Relaxed structures: I41/amd Mo2N(100) on P6/mmm ThNi2(10-11)

3 cells of Mo2N(100) on 5 of ThNi2(10-11), with [001] along [1-10-1]; the film is strained by +3.8% and −0.1% in the plane and −0.8% along its normal. The learned potential PET-MAD placed the film on the substrate, for up to three pairs of terminations. DFT then relaxed up to 6 Å on each side of the interface, with the rest of the substrate held and the rest of the film rigid, and the same atoms of each slab alone.

The interface (72 Mo, 36 N, 50 Ni and 25 Th atoms), relaxed in r2SCAN+rVV10:
183
Lattice="6.0986 5.1503 0 -8.1315 10.3007 0 0 0 38.4" pbc="T T F"
Th 0.025 0.501 7.646
Ni 2.05 2.446 7.616
Th -2.008 5.652 7.646
Th 2.058 5.652 7.646
Ni -4.048 7.597 7.616
Ni 0.018 7.597 7.616
Ni 4.083 7.597 7.616
Th -4.041 10.802 7.646
Th 0.025 10.802 7.646
Ni -2.015 12.747 7.616
Ni 0.015 3.555 8.027
Ni 4.081 3.555 8.027
Ni -6.084 8.705 8.027
Ni -2.018 8.705 8.027
Ni 2.048 8.705 8.027
Ni -4.036 5.343 9.586
Ni 0.03 5.343 9.586
Ni 4.096 5.343 9.586
Ni -6.069 10.494 9.586
Ni -2.003 10.494 9.586
Th -2.018 3.135 10.246
Th 2.047 3.135 10.246
Th -4.051 8.285 10.246
Th 0.015 8.285 10.246
Th -2.018 13.435 10.246
Ni 0.03 0.904 10.585
Ni -2.003 6.055 10.585
Ni 2.063 6.055 10.585
Ni -4.036 11.205 10.585
Ni 0.03 11.205 10.585
Ni 0 2.51 12.286
Ni -2.033 7.66 12.286
Ni 2.033 7.66 12.286
Ni -4.066 12.811 12.286
Ni 0 12.811 12.286
Th -4.066 5.486 12.714
Th 0 5.486 12.714
Th 4.066 5.486 12.714
Th -6.099 10.637 12.714
Th -2.033 10.637 12.714
Ni -2.033 3.312 13.143
Ni 2.033 3.312 13.143
Ni -4.066 8.463 13.143
Ni 0 8.463 13.143
Ni -2.033 13.613 13.143
Ni 0.009 10.224 14.675
Ni -2.211 4.96 14.777
Ni 2.192 5.002 14.786
Ni -4.261 10.344 14.765
Ni -2.046 15.341 14.825
Th -6.16 7.948 15.075
Th -1.989 7.978 15.101
Th 2.073 7.883 15.322
Th -0.118 2.656 15.357
Ni -0.036 5.718 15.518
Th -4.076 13.194 15.456
Ni -2.096 11.225 15.748
Ni -4.083 6.154 15.771
Ni 4.078 5.93 16.163
Ni -6.089 11.444 16.153
Ni -0.404 7.394 17.313
Th 0.167 10.249 17.324
Ni -3.11 7.499 17.492
Th -1.996 5.154 17.647
Th 1.62 5.242 17.59
Ni -5.452 7.663 17.604
Th -7.766 9.836 17.641
Th -4.032 10.036 17.555
Ni 4.147 7.392 18.15
Ni 1.168 2.289 18.209
Ni -1.769 12.16 18.167
Ni 1.615 8.195 18.453
Ni -4.312 12.577 18.482
Ni 3.991 4.856 18.605
Ni -1.61 8.935 18.685
N -1.893 2.83 20.029
N 0.969 2.354 20.081
N -1.779 5.749 20.083
N -4.646 6.207 20.115
Mo -0.141 7.135 20.14
Mo -6.072 7.829 20.128
N -4.432 9.287 20.104
N -7.299 9.718 20.094
Mo -0.226 4.141 20.203
Mo 2.639 6.567 20.244
Mo -3.053 7.572 20.189
Mo -2.779 10.745 20.227
Mo -5.668 11.08 20.24
Mo -0.641 1.047 20.256
Mo 2.558 3.664 20.281
Mo -3.435 4.368 20.288
Mo -0.066 9.976 20.302
Mo -2.799 13.471 20.252
Mo -1.831 2.884 22.246
Mo -1.763 5.719 22.204
Mo -4.596 6.33 22.238
N -0.182 7.08 22.225
Mo -4.53 9.12 22.188
Mo -7.271 9.732 22.22
Mo 0.934 2.274 22.295
N 2.531 3.645 22.305
Mo 4.131 5.051 22.311
Mo 1.054 5.266 22.286
N 2.666 6.658 22.279
Mo 1.41 8.457 22.287
Mo -1.697 8.664 22.266
N -0.081 10.058 22.31
N -2.921 10.482 22.272
Mo -1.314 11.899 22.279
Mo -4.368 12.11 22.293
N -2.775 13.522 22.288
N -1.913 2.739 24.343
Mo -0.604 0.986 24.39
N 0.958 2.391 24.364
Mo 2.533 3.772 24.418
Mo -0.353 4.153 24.373
Mo -3.306 4.428 24.371
N -1.753 5.827 24.354
N -4.608 6.183 24.369
Mo 2.601 6.523 24.414
Mo -0.169 7.182 24.391
Mo -3.05 7.588 24.369
Mo -5.997 7.883 24.381
N -4.435 9.289 24.356
N -7.307 9.628 24.358
Mo -0.097 9.964 24.412
Mo -2.83 10.623 24.401
Mo -5.734 11.004 24.376
Mo -2.776 13.404 24.412
Mo 0.943 2.21 26.459
Mo -1.877 2.929 26.459
N 2.523 3.631 26.517
Mo 4.109 5.022 26.469
Mo 1.056 5.271 26.473
Mo -1.767 5.643 26.459
Mo -4.587 6.362 26.459
N 2.64 6.659 26.52
N -0.188 7.065 26.517
Mo 1.398 8.455 26.469
Mo -1.655 8.705 26.473
Mo -4.478 9.077 26.459
Mo -7.298 9.796 26.459
N -0.071 10.093 26.52
N -2.898 10.498 26.517
Mo -1.312 11.889 26.469
Mo -4.365 12.138 26.473
N -2.781 13.526 26.52
Mo -0.718 0.915 28.539
N 0.904 2.342 28.538
N -1.845 2.799 28.535
Mo -0.22 4.224 28.538
Mo -3.429 4.349 28.539
N -1.806 5.775 28.538
N -4.555 6.232 28.535
Mo -2.93 7.657 28.538
Mo -6.139 7.782 28.539
N -4.517 9.209 28.538
N -7.266 9.666 28.535
Mo -5.641 11.091 28.538
Mo 2.522 3.74 28.655
Mo 2.637 6.549 28.657
Mo -0.188 7.174 28.655
Mo -0.073 9.983 28.657
Mo -2.899 10.607 28.655
Mo -2.784 13.416 28.657
Mo 0.859 2.253 30.508
Mo -1.794 2.892 30.503
Mo -1.852 5.687 30.508
Mo -4.505 6.325 30.503
Mo -4.562 9.12 30.508
Mo -7.215 9.759 30.503
Mo 3.967 4.904 30.605
Mo 1.192 5.391 30.607
Mo 1.257 8.338 30.605
Mo -1.518 8.824 30.607
Mo -1.454 11.771 30.605
Mo -4.229 12.258 30.607
N 2.358 3.552 30.875
N 2.802 6.74 30.875
N -0.352 6.985 30.875
N 0.092 10.174 30.875
N -3.063 10.419 30.875
N -2.619 13.607 30.875

The strained slab of I41/amd Mo2N(100) alone (72 Mo and 36 N atoms), relaxed in r2SCAN+rVV10:
108
Lattice="6.0986 5.1503 0 -8.1315 10.3007 0 0 0 24" pbc="T T F"
N 1.083 2.419 6.613
N -2.01 2.677 6.612
N -1.627 5.853 6.613
N -4.72 6.11 6.612
N -4.338 9.287 6.613
N -7.431 9.544 6.612
Mo -0.501 1.033 6.864
Mo 2.627 3.739 6.863
Mo -0.426 4.064 6.864
Mo -3.212 4.467 6.864
Mo 2.544 6.509 6.863
Mo -0.084 7.173 6.863
Mo -3.136 7.498 6.864
Mo -5.922 7.9 6.864
Mo -0.166 9.942 6.863
Mo -2.794 10.606 6.863
Mo -5.847 10.931 6.864
Mo -2.877 13.376 6.863
Mo 0.928 2.262 8.83
Mo -1.854 2.835 8.831
N 2.53 3.607 8.841
Mo -1.783 5.696 8.83
Mo -4.564 6.268 8.831
N 2.641 6.643 8.841
N -0.181 7.041 8.841
Mo -4.493 9.13 8.83
Mo -7.275 9.702 8.831
N -0.07 10.076 8.841
N -2.891 10.474 8.841
N -2.78 13.51 8.841
Mo 4.139 5.04 8.871
Mo 1.033 5.208 8.873
Mo 1.429 8.473 8.871
Mo -1.678 8.642 8.873
Mo -1.281 11.907 8.871
Mo -4.388 12.076 8.873
N 0.966 2.346 10.934
N -1.895 2.752 10.933
N -1.744 5.779 10.934
N -4.605 6.186 10.932
N -4.455 9.213 10.934
N -7.315 9.62 10.932
Mo -0.625 0.966 10.973
Mo 2.546 3.725 10.992
Mo -0.303 4.131 10.973
Mo -3.335 4.4 10.973
Mo 2.624 6.523 10.993
Mo -0.165 7.159 10.992
Mo -3.014 7.564 10.973
Mo -6.046 7.833 10.973
Mo -0.086 9.957 10.993
Mo -2.875 10.592 10.992
Mo -5.724 10.998 10.973
Mo -2.796 13.391 10.993
Mo 0.946 2.188 13.037
Mo -1.874 2.907 13.037
Mo 4.111 5 13.047
Mo -1.765 5.621 13.037
Mo -4.584 6.34 13.037
Mo 1.401 8.433 13.047
Mo -4.475 9.055 13.037
Mo -7.295 9.774 13.037
Mo -1.31 11.867 13.047
N 2.525 3.609 13.095
Mo 1.059 5.249 13.051
N 2.642 6.637 13.098
N -0.185 7.043 13.095
Mo -1.652 8.683 13.051
N -0.068 10.071 13.098
N -2.896 10.476 13.095
Mo -4.362 12.116 13.051
N -2.779 13.504 13.098
N 0.907 2.319 15.117
N -1.842 2.776 15.113
Mo -0.217 4.202 15.116
N -1.804 5.753 15.117
Mo 5.383 6.043 15.117
N -4.553 6.21 15.113
Mo -2.928 7.635 15.116
N -4.514 9.187 15.117
Mo 2.673 9.477 15.117
N -7.263 9.643 15.113
Mo -5.638 11.069 15.116
Mo -0.038 12.91 15.117
Mo 2.525 3.718 15.233
Mo 2.64 6.527 15.235
Mo -0.186 7.152 15.233
Mo -0.07 9.961 15.235
Mo -2.896 10.585 15.233
Mo -2.781 13.394 15.235
Mo 0.862 2.231 17.086
Mo -1.792 2.869 17.081
Mo -1.849 5.665 17.086
Mo -4.502 6.303 17.081
Mo -4.559 9.098 17.086
Mo -7.213 9.737 17.081
Mo 3.97 4.882 17.183
Mo 1.195 5.369 17.185
Mo 1.26 8.316 17.183
Mo -1.516 8.802 17.185
Mo -1.451 11.749 17.183
Mo -4.226 12.236 17.185
N 2.361 3.53 17.453
N 2.805 6.718 17.453
N -0.349 6.963 17.453
N 0.094 10.152 17.453
N -3.06 10.397 17.453
N -2.616 13.585 17.453
